Relaxed structures from a DFT study of interstitial H at the prismatic ⟨a⟩ edge dislocation in Ti (P63/mmc)

They can include metastable forms and reference structures, such as a clean host or a free molecule. Learned potentials proposed many of the starting structures, and made any amorphous part.

The defect in the dipole's cell (HTi648), relaxed in PBEsol with the first 422 atoms held:
649
Lattice="39.0903 0 0 1.3669 30.2865 0 0 0 9.1859" pbc="T T T"
Ti 26.39 1.419 0.001
Ti 29.386 1.387 0.001
Ti 32.385 1.411 0.001
Ti 23.411 1.481 0.001
Ti 35.373 1.464 0.001
Ti 38.375 1.549 0.001
Ti 20.424 1.571 0.001
Ti 2.349 1.72 0.001
Ti 17.387 1.731 0.001
Ti 5.351 1.794 0.001
Ti 8.366 1.8 0.001
Ti 11.387 1.804 0.001
Ti 14.396 1.802 0.001
Ti 24.913 3.932 0.001
Ti 27.893 3.876 0.001
Ti 30.874 3.868 0.001
Ti 33.861 3.909 0.001
Ti 21.937 4.013 0.001
Ti 36.849 3.979 0.001
Ti 0.764 4.079 0.001
Ti 18.945 4.115 0.001
Ti 3.854 4.269 0.001
Ti 6.862 4.295 0.001
Ti 9.87 4.295 0.001
Ti 12.877 4.305 0.001
Ti 15.878 4.289 0.001
Ti 26.432 6.398 0.001
Ti 35.302 6.436 0.001
Ti 23.477 6.478 0.001
Ti 38.282 6.525 0.001
Ti 2.228 6.642 0.002
Ti 20.506 6.574 0.001
Ti 17.483 6.685 0.001
Ti 5.391 6.898 0.001
Ti 8.375 6.884 0.002
Ti 11.351 6.891 0.001
Ti 14.333 6.92 0.001
Ti 22.211 9.059 0.001
Ti 39.423 9.109 0.001
Ti 19.377 9.171 0.001
Ti 3.113 9.296 0.001
Ti 16.602 9.344 0.001
Ti 5.839 9.607 0.001
Ti 8.523 9.632 0
Ti 11.192 9.638 0.001
Ti 13.875 9.627 0
Ti 18.141 11.864 0.001
Ti 4.327 12.024 0.001
Ti 15.372 12.058 0
Ti 7.117 12.158 0
Ti 9.85 12.176 0
Ti 12.583 12.172 0
Ti 19.621 14.385 0.001
Ti 2.85 14.49 0
Ti 16.836 14.532 0
Ti 5.649 14.619 0
Ti 14.035 14.642 0
Ti 8.451 14.713 0
Ti 11.234 14.721 0
Ti 18.288 17.035 0.001
Ti 4.19 17.102 0
Ti 15.478 17.134 0
Ti 7.008 17.199 0
Ti 12.66 17.216 0
Ti 9.834 17.254 0
Ti 16.933 19.626 0.001
Ti 5.546 19.679 0
Ti 8.393 19.742 0
Ti 14.098 19.705 0
Ti 11.25 19.751 0
Ti 4.048 22.139 0
Ti 18.423 22.095 0.001
Ti 6.919 22.209 0
Ti 9.806 22.24 0
Ti 12.693 22.23 0
Ti 15.567 22.177 0
Ti 2.381 24.583 0.001
Ti 17.145 24.63 0.001
Ti 20.098 24.551 0.001
Ti 5.343 24.656 0.001
Ti 8.299 24.703 0.001
Ti 11.252 24.716 0.001
Ti 14.201 24.69 0
Ti 21.702 26.948 0.001
Ti 39.858 26.967 0.001
Ti 3.774 27.076 0.001
Ti 6.763 27.138 0.001
Ti 15.732 27.129 0.001
Ti 18.709 27.059 0.001
Ti 9.754 27.17 0.001
Ti 12.748 27.167 0.001
Ti 29.244 29.227 0.001
Ti 32.27 29.225 0.001
Ti 23.264 29.322 0.001
Ti 26.247 29.258 0.001
Ti 35.273 29.254 0.001
Ti 38.268 29.313 0.001
Ti 2.236 29.48 0.001
Ti 20.234 29.476 0.001
Ti 5.241 29.573 0.001
Ti 8.236 29.614 0.001
Ti 11.249 29.623 0.001
Ti 14.257 29.614 0.001
Ti 17.243 29.571 0.001
Ti 24.876 0.684 2.297
Ti 27.874 0.656 2.298
Ti 30.893 0.656 2.298
Ti 33.896 0.686 2.298
Ti 21.884 0.766 2.297
Ti 36.899 0.769 2.298
Ti 0.867 0.935 2.298
Ti 18.854 0.921 2.297
Ti 3.864 1.004 2.298
Ti 6.856 1.041 2.298
Ti 9.875 1.048 2.298
Ti 12.889 1.037 2.298
Ti 15.872 0.995 2.297
Ti 26.385 3.129 2.298
Ti 29.379 3.104 2.298
Ti 32.376 3.125 2.298
Ti 23.403 3.187 2.298
Ti 35.368 3.178 2.298
Ti 20.412 3.292 2.297
Ti 38.373 3.281 2.298
Ti 2.346 3.454 2.298
Ti 5.339 3.489 2.298
Ti 8.357 3.471 2.298
Ti 11.383 3.473 2.298
Ti 14.395 3.491 2.297
Ti 17.376 3.454 2.297
Ti 24.949 5.619 2.298
Ti 27.9 5.572 2.298
Ti 30.854 5.567 2.298
Ti 33.814 5.604 2.298
Ti 22 5.694 2.297
Ti 36.776 5.669 2.298
Ti 0.678 5.772 2.298
Ti 19.022 5.796 2.297
Ti 3.771 5.925 2.298
Ti 6.843 5.861 2.298
Ti 9.865 5.852 2.298
Ti 12.887 5.869 2.298
Ti 15.95 5.94 2.297
Ti 23.627 8.146 2.298
Ti 20.787 8.239 2.297
Ti 38.002 8.199 2.298
Ti 1.756 8.311 2.298
Ti 7.156 8.42 2.299
Ti 9.861 8.409 2.297
Ti 12.566 8.43 2.298
Ti 17.958 8.35 2.297
Ti 4.507 8.522 2.297
Ti 15.214 8.545 2.297
Ti 19.467 10.822 2.297
Ti 3.027 10.933 2.298
Ti 8.491 11.031 2.296
Ti 11.216 11.036 2.297
Ti 16.682 10.976 2.297
Ti 5.783 11.106 2.297
Ti 13.925 11.126 2.296
Ti 18.159 13.468 2.297
Ti 4.312 13.583 2.297
Ti 15.382 13.616 2.296
Ti 7.101 13.678 2.296
Ti 9.845 13.676 2.296
Ti 12.59 13.691 2.296
Ti 16.836 16.133 2.297
Ti 5.642 16.208 2.297
Ti 14.029 16.231 2.296
Ti 8.444 16.283 2.297
Ti 11.225 16.29 2.296
Ti 4.16 18.729 2.297
Ti 18.306 18.656 2.297
Ti 6.988 18.82 2.297
Ti 12.653 18.835 2.297
Ti 15.484 18.76 2.297
Ti 9.82 18.866 2.297
Ti 2.621 21.239 2.297
Ti 19.839 21.173 2.297
Ti 5.482 21.335 2.297
Ti 16.987 21.277 2.297
Ti 8.358 21.395 2.297
Ti 11.242 21.402 2.297
Ti 14.12 21.357 2.297
Ti 3.851 23.811 2.297
Ti 15.668 23.847 2.297
Ti 18.626 23.76 2.297
Ti 6.816 23.886 2.297
Ti 9.772 23.919 2.297
Ti 12.721 23.905 2.297
Ti 23.175 26.125 2.297
Ti 20.179 26.227 2.297
Ti 38.375 26.168 2.297
Ti 2.291 26.268 2.297
Ti 5.279 26.346 2.297
Ti 17.201 26.312 2.297
Ti 8.265 26.399 2.297
Ti 11.247 26.414 2.297
Ti 14.226 26.38 2.297
Ti 24.735 28.515 2.297
Ti 27.733 28.47 2.297
Ti 33.778 28.474 2.297
Ti 36.784 28.528 2.297
Ti 21.695 28.668 2.297
Ti 39.85 28.698 2.297
Ti 3.764 28.789 2.297
Ti 6.75 28.849 2.297
Ti 15.731 28.833 2.297
Ti 18.706 28.764 2.297
Ti 9.744 28.885 2.297
Ti 12.745 28.879 2.297
Ti 26.39 1.419 4.594
Ti 29.386 1.387 4.594
Ti 32.385 1.41 4.594
Ti 23.411 1.481 4.594
Ti 35.373 1.464 4.594
Ti 38.375 1.549 4.594
Ti 20.424 1.571 4.594
Ti 2.349 1.72 4.594
Ti 17.387 1.73 4.594
Ti 5.351 1.794 4.594
Ti 8.366 1.8 4.594
Ti 11.387 1.803 4.594
Ti 14.396 1.802 4.594
Ti 24.913 3.932 4.594
Ti 27.893 3.875 4.594
Ti 30.874 3.868 4.594
Ti 33.861 3.909 4.594
Ti 21.937 4.013 4.594
Ti 36.849 3.979 4.594
Ti 0.764 4.079 4.594
Ti 18.945 4.115 4.594
Ti 3.854 4.269 4.594
Ti 6.862 4.295 4.594
Ti 9.87 4.295 4.594
Ti 12.877 4.305 4.594
Ti 15.878 4.289 4.594
Ti 26.432 6.398 4.594
Ti 35.302 6.436 4.594
Ti 23.477 6.478 4.594
Ti 38.282 6.525 4.594
Ti 2.228 6.642 4.595
Ti 20.506 6.574 4.594
Ti 17.483 6.685 4.594
Ti 5.39 6.898 4.594
Ti 8.375 6.884 4.595
Ti 11.351 6.89 4.594
Ti 14.332 6.92 4.594
Ti 22.211 9.059 4.594
Ti 39.423 9.109 4.594
Ti 19.377 9.171 4.594
Ti 3.113 9.296 4.594
Ti 16.602 9.344 4.594
Ti 5.839 9.607 4.594
Ti 8.523 9.632 4.593
Ti 11.192 9.638 4.594
Ti 13.875 9.628 4.593
Ti 18.142 11.864 4.594
Ti 4.327 12.024 4.593
Ti 15.372 12.058 4.593
Ti 7.117 12.158 4.593
Ti 9.85 12.176 4.593
Ti 12.583 12.172 4.593
Ti 19.621 14.385 4.594
Ti 2.85 14.49 4.593
Ti 16.836 14.532 4.593
Ti 5.649 14.619 4.593
Ti 14.035 14.642 4.593
Ti 8.451 14.714 4.593
Ti 11.234 14.721 4.593
Ti 18.288 17.035 4.594
Ti 4.19 17.102 4.593
Ti 15.478 17.134 4.593
Ti 7.008 17.199 4.593
Ti 12.66 17.216 4.593
Ti 9.834 17.254 4.593
Ti 16.933 19.626 4.593
Ti 5.546 19.679 4.593
Ti 8.393 19.742 4.593
Ti 14.098 19.705 4.593
Ti 11.25 19.751 4.593
Ti 4.048 22.139 4.593
Ti 18.423 22.095 4.593
Ti 6.919 22.209 4.593
Ti 9.806 22.24 4.593
Ti 12.693 22.23 4.593
Ti 15.567 22.177 4.593
Ti 2.381 24.582 4.593
Ti 17.145 24.63 4.593
Ti 20.098 24.551 4.594
Ti 5.343 24.656 4.594
Ti 8.299 24.703 4.593
Ti 11.252 24.716 4.593
Ti 14.201 24.69 4.593
Ti 21.702 26.948 4.594
Ti 39.858 26.967 4.594
Ti 3.774 27.076 4.594
Ti 6.763 27.138 4.594
Ti 15.732 27.129 4.594
Ti 18.709 27.059 4.594
Ti 9.754 27.17 4.594
Ti 12.748 27.167 4.594
Ti 29.244 29.227 4.594
Ti 32.27 29.225 4.594
Ti 23.264 29.322 4.594
Ti 26.247 29.258 4.594
Ti 35.273 29.254 4.594
Ti 38.268 29.313 4.594
Ti 2.236 29.48 4.594
Ti 20.234 29.476 4.594
Ti 5.241 29.573 4.594
Ti 8.236 29.614 4.594
Ti 11.249 29.623 4.594
Ti 14.257 29.615 4.594
Ti 17.243 29.571 4.594
Ti 24.876 0.684 6.89
Ti 27.874 0.656 6.89
Ti 30.893 0.656 6.891
Ti 33.896 0.685 6.891
Ti 21.884 0.766 6.89
Ti 36.899 0.769 6.89
Ti 0.867 0.935 6.891
Ti 18.854 0.92 6.89
Ti 3.864 1.004 6.89
Ti 6.856 1.041 6.891
Ti 9.875 1.048 6.891
Ti 12.889 1.037 6.89
Ti 15.872 0.995 6.89
Ti 26.385 3.129 6.891
Ti 29.379 3.104 6.891
Ti 32.376 3.125 6.891
Ti 23.403 3.187 6.89
Ti 35.368 3.178 6.891
Ti 20.412 3.292 6.89
Ti 38.373 3.281 6.891
Ti 2.346 3.454 6.891
Ti 5.339 3.489 6.891
Ti 8.357 3.471 6.891
Ti 11.383 3.473 6.891
Ti 14.395 3.491 6.89
Ti 17.376 3.454 6.89
Ti 24.949 5.619 6.891
Ti 27.901 5.572 6.891
Ti 30.854 5.567 6.891
Ti 33.814 5.604 6.891
Ti 22 5.694 6.89
Ti 36.776 5.669 6.891
Ti 0.678 5.773 6.891
Ti 19.022 5.796 6.89
Ti 3.771 5.925 6.891
Ti 6.843 5.861 6.89
Ti 9.865 5.852 6.891
Ti 12.887 5.869 6.891
Ti 15.95 5.94 6.89
Ti 23.627 8.146 6.891
Ti 20.787 8.239 6.89
Ti 38.002 8.199 6.891
Ti 1.756 8.311 6.891
Ti 7.156 8.42 6.893
Ti 9.861 8.409 6.89
Ti 12.566 8.43 6.89
Ti 17.958 8.35 6.89
Ti 4.507 8.522 6.89
Ti 15.214 8.545 6.89
Ti 19.467 10.822 6.89
Ti 3.027 10.933 6.891
Ti 8.491 11.031 6.889
Ti 11.216 11.037 6.89
Ti 16.682 10.977 6.89
Ti 5.783 11.106 6.89
Ti 13.925 11.126 6.889
Ti 18.159 13.468 6.89
Ti 4.312 13.583 6.89
Ti 15.382 13.616 6.889
Ti 7.101 13.678 6.889
Ti 9.845 13.676 6.89
Ti 12.59 13.691 6.889
Ti 16.835 16.133 6.89
Ti 5.642 16.209 6.89
Ti 14.029 16.231 6.89
Ti 8.444 16.283 6.89
Ti 11.226 16.29 6.89
Ti 4.16 18.729 6.89
Ti 18.306 18.656 6.89
Ti 6.988 18.82 6.89
Ti 12.653 18.835 6.89
Ti 15.484 18.76 6.89
Ti 9.82 18.866 6.89
Ti 2.621 21.239 6.89
Ti 19.839 21.173 6.89
Ti 5.482 21.335 6.89
Ti 16.987 21.277 6.89
Ti 8.358 21.395 6.89
Ti 11.242 21.402 6.89
Ti 14.12 21.357 6.89
Ti 3.851 23.811 6.89
Ti 15.668 23.847 6.89
Ti 18.626 23.76 6.89
Ti 6.816 23.886 6.89
Ti 9.772 23.919 6.89
Ti 12.721 23.905 6.89
Ti 23.175 26.124 6.89
Ti 20.179 26.227 6.89
Ti 38.375 26.168 6.89
Ti 2.291 26.268 6.89
Ti 5.279 26.346 6.89
Ti 17.201 26.312 6.89
Ti 8.265 26.399 6.89
Ti 11.247 26.414 6.89
Ti 14.226 26.38 6.89
Ti 24.735 28.515 6.89
Ti 27.733 28.47 6.89
Ti 33.778 28.474 6.89
Ti 36.784 28.528 6.89
Ti 21.695 28.668 6.89
Ti 39.85 28.698 6.89
Ti 3.764 28.789 6.89
Ti 6.75 28.849 6.89
Ti 15.731 28.832 6.89
Ti 18.706 28.764 6.89
Ti 9.744 28.885 6.89
Ti 12.745 28.879 6.89
Ti 29.381 6.361 0.002
Ti 32.338 6.373 0.001
Ti 27.943 8.892 0.001
Ti 30.827 8.871 0.002
Ti 33.711 8.911 0.001
Ti 25.07 8.96 0.001
Ti 36.579 8.999 0.001
Ti 29.38 11.413 0
Ti 32.23 11.424 0
Ti 26.557 11.476 0.004
Ti 35.053 11.505 0.004
Ti 23.73 11.577 0.002
Ti 37.869 11.63 0.002
Ti 20.923 11.703 0.001
Ti 1.562 11.802 0.001
Ti 30.788 13.939 0.015
Ti 28 14.023 0.008
Ti 33.579 14.042 0.008
Ti 25.189 14.101 0.001
Ti 36.386 14.142 0.001
Ti 22.401 14.229 0.001
Ti 39.161 14.312 0.001
Ti 26.64 16.616 0.006
Ti 29.384 16.558 0.021
Ti 32.17 16.56 0.02
Ti 34.917 16.644 0.006
Ti 23.86 16.758 0.003
Ti 37.692 16.821 0.003
Ti 21.082 16.903 0.001
Ti 1.383 16.985 0.001
Ti 25.328 19.255 0
Ti 30.768 19.339 0.014
Ti 36.209 19.301 0
Ti 22.558 19.404 0
Ti 19.757 19.526 0.001
Ti 2.711 19.585 0
Ti 26.773 21.741 0.001
Ti 34.744 21.746 0.003
Ti 24.058 21.884 0
Ti 29.415 21.871 0.004
Ti 32.107 21.877 0.005
Ti 37.468 21.932 0
Ti 1.205 22.045 0
Ti 21.252 21.998 0.001
Ti 29.251 24.421 0
Ti 32.284 24.425 0
Ti 23.087 24.452 0.001
Ti 38.473 24.482 0
Ti 24.738 26.79 0
Ti 27.729 26.787 0
Ti 30.761 26.805 -0.001
Ti 33.798 26.786 0
Ti 36.795 26.791 0
Ti 29.376 8.04 2.298
Ti 26.493 8.071 2.297
Ti 32.267 8.053 2.298
Ti 35.149 8.11 2.297
Ti 27.948 10.541 2.3
Ti 30.805 10.531 2.293
Ti 25.105 10.611 2.298
Ti 33.661 10.565 2.301
Ti 22.278 10.709 2.297
Ti 36.503 10.654 2.298
Ti 39.326 10.766 2.297
Ti 29.366 13.024 2.298
Ti 32.217 13.038 2.298
Ti 26.549 13.102 2.296
Ti 35.035 13.134 2.297
Ti 23.739 13.199 2.3
Ti 37.843 13.249 2.3
Ti 20.94 13.322 2.298
Ti 1.539 13.407 2.298
Ti 30.781 15.543 2.299
Ti 27.982 15.583 2.317
Ti 33.584 15.607 2.318
Ti 25.185 15.695 2.3
Ti 36.38 15.738 2.3
Ti 22.398 15.834 2.297
Ti 39.161 15.91 2.297
Ti 19.62 15.992 2.297
Ti 2.842 16.088 2.297
Ti 29.412 18.081 2.294
Ti 32.13 18.086 2.293
Ti 26.642 18.161 2.288
Ti 34.907 18.195 2.288
Ti 23.875 18.344 2.297
Ti 37.669 18.413 2.297
Ti 21.103 18.515 2.297
Ti 1.351 18.6 2.297
Ti 28.11 20.62 2.278
Ti 30.763 20.641 2.321
Ti 33.417 20.632 2.278
Ti 25.404 20.853 2.295
Ti 36.124 20.915 2.295
Ti 22.652 21.047 2.297
Ti 38.882 21.117 2.297
Ti 27.788 23.347 2.296
Ti 30.767 23.404 2.303
Ti 33.745 23.356 2.295
Ti 24.654 23.55 2.295
Ti 36.905 23.602 2.295
Ti 21.611 23.661 2.296
Ti 39.952 23.715 2.296
Ti 26.246 25.974 2.296
Ti 29.25 25.98 2.296
Ti 32.271 25.985 2.296
Ti 35.278 25.988 2.295
Ti 30.754 28.477 2.297
Ti 29.383 6.36 4.594
Ti 32.336 6.372 4.594
Ti 27.941 8.889 4.595
Ti 30.827 8.873 4.593
Ti 33.712 8.908 4.595
Ti 25.071 8.96 4.595
Ti 36.578 9 4.595
Ti 29.39 11.41 4.594
Ti 32.221 11.421 4.594
Ti 26.553 11.48 4.594
Ti 35.056 11.509 4.594
Ti 23.73 11.574 4.595
Ti 37.869 11.627 4.595
Ti 20.924 11.703 4.594
Ti 1.561 11.803 4.594
Ti 27.993 13.999 4.599
Ti 30.788 13.97 4.584
Ti 33.586 14.018 4.599
Ti 25.196 14.106 4.598
Ti 36.379 14.147 4.598
Ti 22.401 14.232 4.595
Ti 39.161 14.314 4.595
Ti 26.633 16.638 4.597
Ti 29.415 16.571 4.604
Ti 32.139 16.575 4.604
Ti 34.925 16.667 4.597
Ti 23.858 16.757 4.594
Ti 37.694 16.82 4.593
Ti 21.082 16.903 4.594
Ti 1.383 16.985 4.593
Ti 28.067 19.166 4.573
Ti 30.768 19.225 4.599
Ti 33.466 19.168 4.573
Ti 25.33 19.262 4.59
Ti 36.206 19.307 4.59
Ti 22.557 19.405 4.593
Ti 19.757 19.526 4.593
Ti 38.986 19.469 4.593
Ti 2.712 19.585 4.593
Ti 26.772 21.744 4.591
Ti 34.744 21.749 4.594
Ti 24.059 21.884 4.592
Ti 29.417 21.863 4.595
Ti 32.104 21.868 4.595
Ti 37.468 21.932 4.592
Ti 1.204 22.045 4.593
Ti 21.252 21.999 4.593
Ti 26.202 24.344 4.592
Ti 35.343 24.346 4.592
Ti 29.245 24.42 4.592
Ti 32.288 24.423 4.592
Ti 23.086 24.452 4.593
Ti 38.474 24.481 4.593
Ti 24.737 26.791 4.593
Ti 27.728 26.787 4.593
Ti 30.761 26.801 4.593
Ti 33.798 26.786 4.593
Ti 36.795 26.792 4.593
Ti 29.377 8.04 6.891
Ti 26.493 8.07 6.892
Ti 32.267 8.053 6.891
Ti 35.149 8.11 6.892
Ti 27.946 10.544 6.889
Ti 30.805 10.526 6.894
Ti 25.107 10.612 6.892
Ti 33.663 10.568 6.889
Ti 22.279 10.708 6.891
Ti 36.502 10.656 6.892
Ti 39.325 10.766 6.891
Ti 29.38 13.03 6.883
Ti 32.203 13.043 6.883
Ti 26.552 13.099 6.896
Ti 35.031 13.132 6.896
Ti 23.739 13.198 6.889
Ti 37.844 13.249 6.889
Ti 20.94 13.323 6.89
Ti 1.539 13.408 6.89
Ti 30.781 15.49 6.902
Ti 27.974 15.585 6.884
Ti 33.591 15.608 6.884
Ti 25.183 15.699 6.892
Ti 36.383 15.743 6.892
Ti 22.398 15.836 6.892
Ti 39.16 15.913 6.891
Ti 19.62 15.992 6.89
Ti 2.842 16.088 6.89
Ti 29.387 18.093 6.872
Ti 32.155 18.1 6.873
Ti 26.646 18.172 6.883
Ti 34.903 18.207 6.883
Ti 23.876 18.344 6.887
Ti 37.668 18.412 6.887
Ti 21.103 18.515 6.89
Ti 1.351 18.6 6.89
Ti 28.11 20.615 6.874
Ti 33.416 20.628 6.875
Ti 30.763 20.653 6.885
Ti 25.403 20.855 6.891
Ti 36.125 20.917 6.891
Ti 22.652 21.048 6.89
Ti 38.881 21.119 6.89
Ti 27.79 23.346 6.887
Ti 30.767 23.407 6.885
Ti 33.744 23.356 6.887
Ti 24.651 23.55 6.889
Ti 36.906 23.602 6.888
Ti 21.611 23.662 6.89
Ti 39.953 23.716 6.89
Ti 26.247 25.975 6.889
Ti 29.248 25.979 6.889
Ti 32.273 25.984 6.889
Ti 35.279 25.989 6.888
Ti 30.754 28.478 6.889
H 30.775 17.216 7.977
Ti 28.066 19.161 9.18
Ti 33.467 19.163 9.18
Ti 38.985 19.468 9.185
Ti 26.205 24.343 9.183
Ti 35.34 24.345 9.183

The defect in the perfect supercell (HTi256), relaxed in PBEsol with the first 40 atoms held:
257
Lattice="23.2114 0 0 11.6057 20.1017 0 0 0 9.1859" pbc="T T T"
Ti 14.507 1.675 0
Ti 14.507 6.701 0
Ti 10.155 9.213 0
Ti 18.859 9.213 0
Ti 23.212 11.726 0
Ti 26.113 11.726 0
Ti 29.014 11.726 0
Ti 24.662 14.239 0
Ti 27.564 14.239 0
Ti 26.113 16.751 0
Ti 14.507 3.35 2.297
Ti 13.056 5.863 2.297
Ti 15.958 5.863 2.297
Ti 11.606 8.376 2.297
Ti 14.507 8.376 2.297
Ti 17.409 8.376 2.297
Ti 7.254 10.888 2.297
Ti 21.761 10.888 2.297
Ti 26.113 13.401 2.297
Ti 26.113 18.427 2.297
Ti 14.507 1.675 4.593
Ti 14.507 6.701 4.593
Ti 10.155 9.213 4.593
Ti 18.859 9.213 4.593
Ti 23.212 11.726 4.593
Ti 26.113 11.726 4.593
Ti 29.014 11.726 4.593
Ti 24.662 14.239 4.593
Ti 27.564 14.239 4.593
Ti 26.113 16.751 4.593
Ti 14.507 3.35 6.889
Ti 13.056 5.863 6.889
Ti 15.958 5.863 6.889
Ti 11.606 8.376 6.889
Ti 14.507 8.376 6.889
Ti 17.409 8.376 6.889
Ti 7.254 10.888 6.889
Ti 21.761 10.888 6.889
Ti 26.113 13.401 6.889
Ti 26.113 18.427 6.889
Ti 5.804 1.677 0.012
Ti 8.707 1.679 0.001
Ti 11.609 1.676 0
Ti 17.407 1.677 0
Ti 20.309 1.679 0.001
Ti 23.212 1.677 0.012
Ti 7.258 4.188 0.001
Ti 10.156 4.189 0.002
Ti 13.058 4.189 0
Ti 15.959 4.189 0
Ti 18.86 4.189 0.002
Ti 21.758 4.188 0
Ti 5.803 6.704 0.001
Ti 8.707 6.702 0
Ti 11.607 6.701 0
Ti 17.409 6.701 0
Ti 20.309 6.703 0
Ti 23.212 6.704 0.001
Ti 7.255 9.214 0
Ti 13.058 9.214 0
Ti 15.959 9.213 0
Ti 21.761 9.214 0
Ti 24.662 9.214 0
Ti 27.565 9.214 0
Ti 8.705 11.726 0
Ti 11.606 11.724 0
Ti 14.508 11.726 0.002
Ti 17.411 11.724 0
Ti 20.311 11.725 0
Ti 10.154 14.238 0.001
Ti 13.059 14.236 0.001
Ti 15.957 14.236 0.001
Ti 18.863 14.238 0.001
Ti 21.761 14.238 0
Ti 30.466 14.238 0
Ti 14.509 16.75 0.012
Ti 23.213 16.752 0
Ti 29.014 16.752 -0.001
Ti 21.764 19.263 0.001
Ti 24.664 19.265 0
Ti 27.565 19.265 0
Ti 30.465 19.264 0.001
Ti 1.453 0.836 2.301
Ti 4.347 0.835 2.301
Ti 7.26 0.833 2.299
Ti 10.156 0.838 2.295
Ti 13.055 0.837 2.297
Ti 15.957 0.837 2.297
Ti 18.856 0.838 2.295
Ti 21.752 0.833 2.298
Ti 8.7 3.348 2.3
Ti 11.606 3.35 2.297
Ti 17.407 3.35 2.297
Ti 20.312 3.348 2.301
Ti 2.9 3.35 2.284
Ti 5.803 3.358 2.3
Ti 23.209 3.358 2.299
Ti 4.349 5.865 2.296
Ti 7.255 5.863 2.295
Ti 10.154 5.863 2.297
Ti 18.859 5.864 2.297
Ti 21.758 5.863 2.295
Ti 24.663 5.865 2.296
Ti 5.802 8.378 2.297
Ti 8.703 8.375 2.297
Ti 20.309 8.376 2.297
Ti 23.21 8.377 2.297
Ti 26.112 8.375 2.295
Ti 10.154 10.887 2.297
Ti 13.056 10.888 2.297
Ti 15.958 10.888 2.297
Ti 18.86 10.888 2.297
Ti 24.662 10.888 2.296
Ti 27.562 10.888 2.297
Ti 8.702 13.399 2.297
Ti 11.605 13.398 2.296
Ti 14.506 13.404 2.3
Ti 17.408 13.398 2.295
Ti 20.311 13.398 2.297
Ti 23.211 13.4 2.296
Ti 29.013 13.401 2.296
Ti 10.151 15.913 2.296
Ti 13.049 15.909 2.299
Ti 15.964 15.908 2.299
Ti 18.862 15.913 2.295
Ti 21.76 15.913 2.295
Ti 24.661 15.913 2.297
Ti 27.562 15.913 2.296
Ti 30.464 15.913 2.295
Ti 11.603 18.425 2.284
Ti 14.507 18.428 2.3
Ti 17.409 18.425 2.285
Ti 20.31 18.423 2.296
Ti 23.213 18.425 2.297
Ti 29.011 18.425 2.297
Ti 31.914 18.423 2.296
Ti 2.903 1.719 4.593
Ti 5.821 1.685 4.584
Ti 8.71 1.673 4.595
Ti 11.607 1.676 4.594
Ti 17.408 1.676 4.594
Ti 20.306 1.673 4.595
Ti 23.195 1.686 4.585
Ti 4.347 4.187 4.588
Ti 7.255 4.194 4.595
Ti 10.158 4.189 4.593
Ti 13.058 4.188 4.593
Ti 15.959 4.188 4.593
Ti 18.859 4.19 4.593
Ti 21.762 4.194 4.595
Ti 24.669 4.187 4.587
Ti 5.806 6.702 4.591
Ti 8.705 6.702 4.594
Ti 11.607 6.702 4.593
Ti 17.409 6.702 4.593
Ti 20.311 6.702 4.594
Ti 23.211 6.701 4.591
Ti 26.114 6.704 4.594
Ti 7.255 9.215 4.593
Ti 13.057 9.214 4.593
Ti 15.959 9.213 4.593
Ti 21.761 9.215 4.593
Ti 24.663 9.214 4.593
Ti 27.564 9.213 4.593
Ti 8.705 11.726 4.593
Ti 11.606 11.726 4.594
Ti 14.508 11.725 4.593
Ti 17.41 11.726 4.594
Ti 20.312 11.725 4.593
Ti 10.157 14.238 4.591
Ti 13.053 14.237 4.595
Ti 15.964 14.236 4.595
Ti 18.86 14.238 4.591
Ti 21.762 14.239 4.593
Ti 30.466 14.239 4.593
Ti 14.509 16.733 4.585
Ti 11.605 16.758 4.588
Ti 17.412 16.757 4.587
Ti 20.313 16.75 4.594
Ti 23.212 16.752 4.593
Ti 29.015 16.752 4.593
Ti 31.915 16.751 4.594
Ti 13.021 19.243 4.591
Ti 15.996 19.244 4.592
Ti 18.857 19.261 4.588
Ti 21.764 19.266 4.591
Ti 24.664 19.264 4.593
Ti 27.564 19.265 4.593
Ti 30.465 19.266 4.591
Ti 33.372 19.261 4.588
H 2.902 0 5.742
Ti 7.248 0.841 6.896
Ti 10.155 0.836 6.892
Ti 13.056 0.837 6.889
Ti 15.956 0.837 6.889
Ti 18.857 0.836 6.892
Ti 21.763 0.842 6.895
Ti 1.411 0.857 6.889
Ti 4.389 0.859 6.89
Ti 5.803 3.344 6.895
Ti 23.209 3.343 6.894
Ti 2.9 3.369 6.898
Ti 8.706 3.351 6.889
Ti 11.605 3.35 6.89
Ti 17.408 3.35 6.89
Ti 20.307 3.351 6.888
Ti 4.356 5.865 6.888
Ti 7.252 5.864 6.892
Ti 10.154 5.862 6.89
Ti 18.858 5.862 6.89
Ti 21.76 5.864 6.892
Ti 24.656 5.865 6.888
Ti 5.802 8.376 6.889
Ti 8.704 8.376 6.889
Ti 20.308 8.376 6.889
Ti 23.21 8.375 6.888
Ti 26.112 8.377 6.89
Ti 10.154 10.887 6.889
Ti 13.056 10.888 6.89
Ti 15.957 10.888 6.89
Ti 18.859 10.887 6.889
Ti 24.661 10.888 6.889
Ti 27.563 10.888 6.889
Ti 8.703 13.4 6.889
Ti 11.603 13.4 6.892
Ti 14.506 13.398 6.889
Ti 17.409 13.4 6.892
Ti 20.309 13.399 6.888
Ti 23.211 13.4 6.889
Ti 29.013 13.4 6.889
Ti 10.154 15.908 6.888
Ti 13.061 15.914 6.894
Ti 15.951 15.915 6.894
Ti 18.858 15.908 6.888
Ti 21.761 15.912 6.89
Ti 24.662 15.913 6.889
Ti 27.562 15.913 6.889
Ti 30.463 15.912 6.89
Ti 11.589 18.416 6.897
Ti 14.505 18.384 6.89
Ti 17.424 18.416 6.897
Ti 20.314 18.429 6.887
Ti 23.212 18.426 6.889
Ti 29.013 18.426 6.889
Ti 31.91 18.428 6.887
Ti 2.902 1.671 9.181
Ti 4.36 4.193 9.183
Ti 24.656 4.194 9.183
Ti 26.114 6.698 9.182
Ti 11.606 16.744 9.184
Ti 17.41 16.743 9.184
Ti 20.308 16.753 9.182
Ti 31.919 16.754 9.183
Ti 13.06 19.266 9.183
Ti 15.957 19.267 9.181
Ti 18.868 19.267 9.183
Ti 33.36 19.268 9.183
